Relaxed point defects in Ag2Ga2Te3Se (C2)

Each is one defect in a periodic cell, named by the atoms that it adds and removes. Nearby atoms may have rearranged, and its site needn't be the most stable one. Unless it was free, the lattice is the bulk crystal's, which may come from another functional.

One Ag vacancy (Ag15Ga16Se8Te24), relaxed in r2SCAN+rVV10:
63
Lattice="0 -12.5825 0 -10.396 6.2912 -5.4952 5.6026 -18.8737 -11.0584" pbc="T T T"
Te -4.782 -20.677 -16.543
Te -2.222 -23.676 -15.086
Te -2.266 -17.369 -15.07
Ga -4.296 -22.184 -14.43
Ga -4.262 -15.808 -14.367
Se 0.389 -26.642 -13.798
Se 0.403 -20.325 -13.794
Se -6.126 -10.957 -13.625
Ga -1.55 -18.998 -13.137
Ga -1.589 -12.757 -13.135
Te -3.549 -20.561 -12.486
Te -3.769 -14.049 -12.5
Ag 0.959 -22.007 -11.815
Ag -5.624 -18.865 -11.802
Ag 0.958 -15.737 -11.825
Te -7.372 -14.32 -11.054
Te 5.579 -20.677 -11.044
Te -1.038 -17.502 -11.033
Te -1.003 -11.238 -11.044
Ag -3.007 -15.617 -10.382
Ag 3.654 -25.154 -10.264
Ag 3.67 -18.795 -10.162
Ag -3.078 -9.541 -10.217
Te -5.147 -11.283 -9.74
Te 1.576 -20.527 -9.566
Te 1.571 -14.25 -9.576
Te -5.023 -4.781 -9.557
Ga -7 -9.624 -8.959
Ga -0.467 -19.005 -8.936
Ga -0.459 -12.709 -8.928
Ga -7.08 -3.249 -8.944
Se 4.197 -23.482 -8.289
Se -2.408 -14.042 -8.293
Se -2.412 -7.783 -8.314
Se -8.989 -4.614 -8.248
Ga 2.326 -15.888 -7.655
Ga -4.357 -12.673 -7.677
Ga 2.29 -22.116 -7.571
Ga -4.335 -6.434 -7.641
Te 0.259 -17.395 -6.986
Te 0.252 -11.086 -6.978
Te -6.355 -7.979 -7.003
Te -6.344 -1.667 -6.96
Ag -1.837 -15.721 -6.331
Ag -1.839 -9.41 -6.308
Ag -8.439 -6.309 -6.264
Ag -8.425 0.027 -6.293
Te 2.797 -14.385 -5.531
Te -3.803 -11.228 -5.53
Te -3.79 -4.964 -5.518
Ag 0.958 -18.95 -4.789
Ag 0.844 -12.576 -4.727
Ag -5.77 -9.431 -4.723
Ag -5.738 -3.139 -4.708
Te -1.246 -14.253 -4.06
Te -1.207 -7.944 -4.051
Ga -3.264 -6.437 -3.399
Ga -3.261 -0.121 -3.409
Se 1.407 -17.205 -2.796
Ga -0.531 -9.57 -2.102
Ga -0.514 -3.282 -2.109
Te -2.56 -4.805 -1.462
Te -2.546 -11.112 -1.437
